Relaxed structures from a DFT study of one H2 molecule in amorphous HfSiO4

They can include metastable forms, forms that only their symmetry keeps from distorting, and reference structures, such as a clean host or a free molecule. Many lattices were held, and may come from another functional. Learned potentials proposed many of the starting structures, and made any amorphous part.

A cell of the film with one added H2 (2 H, 18 Hf, 72 O and 18 Si atoms), relaxed in r2SCAN+rVV10:
110
Lattice="11.9162 0.0882 -0.0475 0.099 10.9566 -0.0227 -0.0435 -0.0213 11.7069" pbc="T T T"
Hf 5.637 10.26 0.224
O 1.732 7.504 0.341
Hf 0.038 0.473 0.433
O 11.132 2.466 0.444
O 3.626 10.583 0.521
O 5.984 4.716 0.996
O 9.898 4.902 0.993
O 10.187 10.799 0.987
Hf 3.534 7.945 1.068
O 6.094 0.832 1.361
O 8.373 8.431 1.39
O 8.435 2.053 1.487
O 5.498 9.014 1.822
O 1.324 0.477 1.894
O 4.148 6.359 1.947
Si 2.906 10.789 1.981
Hf 10.135 3.334 2.194
Si 7.27 1.233 2.338
Si 5.523 5.57 2.294
H 11.203 6.644 2.346
O 2.764 9.188 2.513
Si 9.887 10.847 2.613
O 6.692 6.614 2.678
H 11.863 6.788 2.67
O 8.236 10.829 2.82
Hf 7.115 8.466 2.915
O 10.508 1.311 3.069
O 3.694 0.377 3.21
O 10.524 9.612 3.429
O 6.822 2.039 3.635
O 11.58 3.71 3.551
O 5.284 4.6 3.56
O 8.865 3.71 3.662
Hf 3.839 9.636 4.345
Si 7.84 2.888 4.585
O 5.735 9.141 4.582
Hf 11.651 1.979 4.812
O 8.046 8.337 4.806
O 0.756 8.61 4.772
O 9.793 6.385 4.922
Si 11.315 9.542 4.887
O 1.134 6.026 5
O 3.208 7.839 5.029
Si 5.67 4.851 5.113
Hf 11.337 5.189 5.174
O 11.5 0.09 5.329
O 8.714 1.744 5.397
O 1.587 1.904 5.443
O 6.064 6.374 5.384
O 6.949 3.884 5.474
Si 1.706 7.462 5.455
Si 9.226 7.655 5.719
O 3.152 10.627 5.857
O 10.366 8.775 5.97
O 10.88 3.312 6.053
O 4.408 4.519 6.058
Hf 6.424 8.078 6.205
Si 2.644 1.138 6.409
O 3.96 2.041 6.603
Si 8.705 1.266 6.959
O 11.184 5.589 7.104
O 8.29 7.449 7.086
O 1.557 7.563 7.085
O 7.509 0.248 7.237
Si 4.379 3.442 7.259
O 10.052 0.541 7.501
O 5.884 9.385 7.689
O 8.731 2.664 7.778
O 2.102 0.929 7.929
O 5.834 3.27 7.885
Hf 10.356 4.058 7.966
O 5.752 6.948 8.06
O 3.36 3.975 8.413
O 8.525 4.911 8.46
Si 1.931 7.632 8.617
O 11.729 2.806 8.673
O 0.105 10.133 8.669
Si 10.509 10.717 8.84
Hf 7.525 6.528 8.937
O 2.844 9.015 8.923
Hf 7.254 10.359 9.001
O 3.071 6.536 9.071
Hf 7.253 3.292 9.183
Hf 4.87 8.41 9.201
O 9.328 9.648 9.233
Hf 1.767 10.792 9.395
Si 3.04 4.967 9.638
O 0.686 7.588 9.621
O 7.654 1.3 9.666
O 7.202 8.33 9.882
O 5.379 10.355 9.912
O 10.731 4.711 10.127
O 6.509 5.185 10.076
O 10.434 0.704 10.253
O 1.634 4.565 10.282
Hf 0.279 3.192 10.484
O 1.222 1.335 10.74
O 5.873 2.884 10.724
O 8.787 6.404 10.744
O 8.663 3.463 10.845
O 4.074 4.945 10.872
Si 9.455 4.923 11.136
Si 5.562 4.38 11.17
Si 0.513 8.142 11.155
O 4.668 8.21 11.182
O 0.891 9.766 11.171
Hf 8.781 1.295 11.293
Hf 8.918 8.503 11.272
O 7.786 10.416 11.302
O 10.874 8.161 11.492

A cell of the film with one added H2 (2 H, 18 Hf, 72 O and 18 Si atoms), relaxed in r2SCAN+rVV10:
110
Lattice="11.9162 0.0882 -0.0475 0.099 10.9566 -0.0227 -0.0435 -0.0213 11.7069" pbc="T T T"
Hf 5.663 10.23 0.239
O 1.734 7.517 0.343
Hf 0.044 0.48 0.414
O 11.121 2.477 0.442
O 3.656 10.574 0.518
O 5.997 4.728 1.003
O 9.895 4.92 0.996
O 10.199 10.807 0.991
Hf 3.536 7.944 1.075
O 6.104 0.813 1.369
O 8.36 8.439 1.381
O 8.43 2.055 1.491
O 5.494 9.001 1.847
O 1.345 0.497 1.864
O 4.156 6.361 1.961
Si 2.921 10.798 1.967
Hf 10.121 3.35 2.192
Si 7.275 1.225 2.346
Si 5.531 5.572 2.307
O 2.763 9.2 2.507
Si 9.9 10.853 2.615
O 6.703 6.609 2.696
O 8.25 10.827 2.826
Hf 7.124 8.462 2.924
O 10.508 1.325 3.068
O 3.715 0.381 3.192
O 10.54 9.623 3.435
O 11.557 3.74 3.55
O 6.824 2.02 3.649
O 5.294 4.593 3.568
O 8.848 3.711 3.66
Hf 3.857 9.639 4.323
Si 7.841 2.878 4.591
O 5.75 9.138 4.588
Hf 11.634 1.992 4.796
O 8.054 8.335 4.812
O 0.768 8.636 4.789
O 9.821 6.406 4.899
Si 11.323 9.559 4.898
O 1.131 6.048 4.988
O 3.219 7.846 5.015
Si 5.673 4.836 5.125
Hf 11.348 5.198 5.19
O 11.497 0.109 5.338
O 1.603 1.918 5.308
O 8.737 1.747 5.4
O 6.066 6.359 5.402
Si 1.718 7.478 5.45
O 6.949 3.865 5.491
Si 9.241 7.659 5.719
O 3.157 10.639 5.821
O 10.37 8.787 5.975
O 10.902 3.322 6.067
O 4.409 4.491 6.063
Hf 6.431 8.072 6.207
Si 2.583 1.14 6.343
O 3.881 2.034 6.668
Si 8.718 1.267 6.963
O 11.164 5.611 7.115
O 8.303 7.441 7.084
O 1.584 7.563 7.083
O 7.518 0.25 7.233
Si 4.359 3.432 7.279
O 10.061 0.543 7.513
O 5.893 9.382 7.692
O 1.889 0.91 7.791
O 8.733 2.664 7.782
O 5.814 3.22 7.896
Hf 10.35 4.067 7.971
O 5.757 6.946 8.062
O 3.365 4.01 8.434
O 8.514 4.907 8.458
Si 1.949 7.663 8.615
O 11.726 2.837 8.693
O 0.096 10.097 8.697
Si 10.511 10.703 8.845
Hf 7.529 6.533 8.937
O 2.858 9.053 8.913
Hf 7.267 10.358 8.998
O 3.096 6.575 9.09
Hf 7.245 3.293 9.184
Hf 4.878 8.404 9.209
O 9.32 9.639 9.225
Hf 1.767 10.842 9.35
O 0.708 7.595 9.62
H 3.935 0.946 9.713
O 7.649 1.303 9.671
Si 3.044 5.004 9.658
H 3.44 1.51 9.804
O 7.204 8.332 9.885
O 5.407 10.339 9.925
O 10.72 4.737 10.13
O 6.504 5.188 10.071
O 10.426 0.693 10.257
O 1.635 4.599 10.292
Hf 0.27 3.232 10.501
O 1.194 1.365 10.713
O 5.869 2.895 10.734
O 8.781 6.413 10.745
O 8.659 3.472 10.848
O 4.076 4.963 10.894
Si 9.446 4.934 11.141
Si 0.529 8.168 11.145
Si 5.566 4.393 11.179
O 4.681 8.199 11.191
O 0.922 9.788 11.157
Hf 8.783 1.3 11.296
Hf 8.926 8.509 11.268
O 7.803 10.418 11.302
O 10.886 8.191 11.478

A cell of the film with one added H2 (2 H, 18 Hf, 72 O and 18 Si atoms), relaxed in r2SCAN+rVV10:
110
Lattice="11.9162 0.0882 -0.0475 0.099 10.9566 -0.0227 -0.0435 -0.0213 11.7069" pbc="T T T"
Hf 5.639 10.256 0.242
O 1.731 7.522 0.393
Hf 0.044 0.488 0.476
O 11.149 2.484 0.476
O 3.627 10.567 0.566
O 5.982 4.698 1.026
O 9.887 4.907 1.016
O 10.189 10.802 1.006
Hf 3.542 7.951 1.109
O 6.096 0.839 1.367
O 8.377 8.427 1.418
O 8.444 2.061 1.494
O 5.517 9.002 1.827
O 1.332 0.471 1.936
O 4.158 6.358 1.976
Si 2.915 10.784 2.028
Hf 10.134 3.346 2.215
Si 7.275 1.241 2.338
Si 5.524 5.556 2.323
O 2.785 9.188 2.573
Si 9.883 10.849 2.631
O 6.705 6.588 2.703
O 8.233 10.841 2.835
Hf 7.112 8.442 2.939
O 10.507 1.316 3.081
O 3.705 0.381 3.252
O 10.517 9.617 3.455
O 6.833 2.072 3.617
O 11.573 3.725 3.578
O 5.278 4.586 3.589
O 8.879 3.712 3.702
Hf 3.832 9.65 4.41
Si 7.846 2.879 4.604
O 5.708 9.052 4.586
Hf 11.619 1.987 4.833
O 8.041 8.342 4.836
O 0.745 8.624 4.808
O 9.81 6.409 4.927
Si 11.303 9.551 4.915
O 1.111 6.041 5.017
H 5.481 0.82 5.126
Si 5.67 4.825 5.143
O 3.194 7.853 5.087
Hf 11.326 5.189 5.213
O 11.48 0.1 5.354
O 8.706 1.721 5.413
O 6.095 6.336 5.418
O 1.55 1.925 5.468
O 6.938 3.845 5.507
Si 1.687 7.471 5.491
H 5.775 0.448 5.7
Si 9.226 7.662 5.744
O 3.087 10.638 5.903
O 10.355 8.789 6.002
O 10.851 3.313 6.082
O 4.402 4.515 6.086
Hf 6.419 8.05 6.229
Si 2.583 1.151 6.451
O 3.888 2.062 6.661
Si 8.71 1.254 6.981
O 11.161 5.589 7.14
O 8.293 7.436 7.11
O 1.529 7.552 7.123
O 7.531 0.217 7.263
Si 4.353 3.451 7.298
O 10.061 0.547 7.534
O 5.875 9.376 7.702
O 8.714 2.653 7.797
O 5.81 3.247 7.912
O 2.034 0.947 7.967
Hf 10.341 4.05 7.997
O 5.744 6.939 8.086
O 3.35 4.006 8.451
O 8.507 4.899 8.482
Si 1.92 7.642 8.65
O 11.727 2.814 8.7
O 0.098 10.115 8.708
O 2.835 9.028 8.939
Si 10.508 10.716 8.872
Hf 7.517 6.521 8.962
Hf 7.251 10.343 9.027
O 3.072 6.559 9.111
Hf 7.236 3.282 9.205
Hf 4.857 8.405 9.222
O 9.326 9.649 9.265
Hf 1.754 10.793 9.432
O 7.64 1.29 9.688
Si 3.033 4.99 9.681
O 0.689 7.592 9.668
O 7.197 8.325 9.904
O 5.373 10.349 9.931
O 6.499 5.178 10.102
O 10.723 4.71 10.152
O 10.436 0.714 10.279
O 1.625 4.588 10.32
Hf 0.281 3.201 10.51
O 5.857 2.88 10.746
O 1.224 1.343 10.776
O 8.78 6.4 10.764
O 8.657 3.457 10.861
O 4.069 4.953 10.913
Si 5.554 4.375 11.198
Si 9.446 4.918 11.158
Si 0.512 8.15 11.2
O 4.652 8.208 11.201
O 0.882 9.776 11.21
Hf 8.776 1.286 11.308
Hf 8.918 8.494 11.301
O 7.783 10.406 11.326
O 10.872 8.158 11.53

A cell of the film with one added H2 (2 H, 18 Hf, 72 O and 18 Si atoms), relaxed in r2SCAN+rVV10:
110
Lattice="11.9162 0.0882 -0.0475 0.099 10.9566 -0.0227 -0.0435 -0.0213 11.7069" pbc="T T T"
Hf 5.66 10.185 0.244
O 1.722 7.506 0.317
Hf 0.04 0.475 0.407
O 11.148 2.472 0.426
O 3.636 10.505 0.509
O 5.954 4.656 0.968
O 9.886 4.888 0.968
O 10.193 10.793 0.96
Hf 3.521 7.923 1.064
O 6.102 0.794 1.335
O 8.32 8.441 1.347
O 8.431 2.041 1.455
O 1.334 0.459 1.861
O 4.133 6.324 1.924
O 5.468 8.969 1.859
Si 2.908 10.755 1.96
Hf 10.126 3.329 2.174
Si 7.273 1.213 2.312
Si 5.51 5.534 2.255
O 2.754 9.168 2.518
O 6.696 6.567 2.618
Si 9.895 10.839 2.587
O 8.249 10.824 2.802
Hf 7.109 8.411 2.909
O 10.516 1.307 3.038
O 3.705 0.363 3.172
O 10.537 9.603 3.4
O 11.568 3.717 3.535
O 5.281 4.582 3.534
O 6.807 2.021 3.601
O 8.846 3.694 3.635
Hf 3.868 9.637 4.326
Si 7.82 2.87 4.555
O 5.759 9.133 4.578
Hf 11.647 1.971 4.782
O 8.067 8.322 4.784
O 0.776 8.634 4.761
O 9.825 6.378 4.892
Si 11.319 9.539 4.863
O 1.127 6.045 4.967
O 3.222 7.851 5.028
Si 5.676 4.868 5.077
Hf 11.353 5.175 5.174
O 11.478 0.09 5.307
O 6.123 6.38 5.328
O 8.697 1.723 5.36
O 1.58 1.889 5.415
O 6.921 3.858 5.447
Si 1.714 7.473 5.434
Si 9.244 7.642 5.697
O 3.237 10.675 5.833
O 10.381 8.763 5.948
O 10.873 3.29 6.034
O 4.386 4.629 6.016
Hf 6.444 8.07 6.199
Si 2.676 1.175 6.375
O 3.945 2.158 6.515
Si 8.705 1.236 6.919
O 11.185 5.559 7.103
O 8.311 7.431 7.065
O 1.558 7.561 7.066
O 7.55 0.17 7.188
Si 4.348 3.548 7.21
O 10.067 0.559 7.481
O 8.693 2.643 7.729
O 5.869 9.353 7.692
O 2.167 0.944 7.906
H 5.33 0.945 7.906
O 5.8 3.426 7.857
Hf 10.349 4.02 7.944
O 5.765 6.919 8.035
O 3.295 4.023 8.356
O 8.529 4.887 8.437
H 5.138 0.98 8.626
Si 1.927 7.651 8.597
O 0.115 10.154 8.636
O 11.738 2.791 8.657
Si 10.512 10.724 8.816
Hf 7.535 6.507 8.916
O 2.847 9.026 8.909
Hf 7.237 10.343 8.981
Hf 7.236 3.284 9.14
O 3.076 6.565 9.067
Hf 4.861 8.356 9.208
O 9.331 9.653 9.205
Hf 1.776 10.809 9.363
O 7.644 1.288 9.626
Si 3.018 4.987 9.614
O 0.678 7.598 9.594
O 7.224 8.312 9.854
O 5.378 10.257 9.956
O 10.721 4.686 10.103
O 6.522 5.176 10.075
O 10.434 0.71 10.231
O 1.617 4.593 10.27
Hf 0.284 3.195 10.468
O 1.235 1.341 10.719
O 5.849 2.863 10.663
O 8.798 6.393 10.718
O 8.646 3.448 10.811
O 4.07 4.928 10.827
Si 5.552 4.356 11.132
Si 9.446 4.905 11.11
Si 0.51 8.151 11.13
O 0.889 9.773 11.135
O 4.686 8.124 11.191
Hf 8.919 8.497 11.24
Hf 8.768 1.283 11.259
O 7.792 10.406 11.267
O 10.873 8.165 11.474
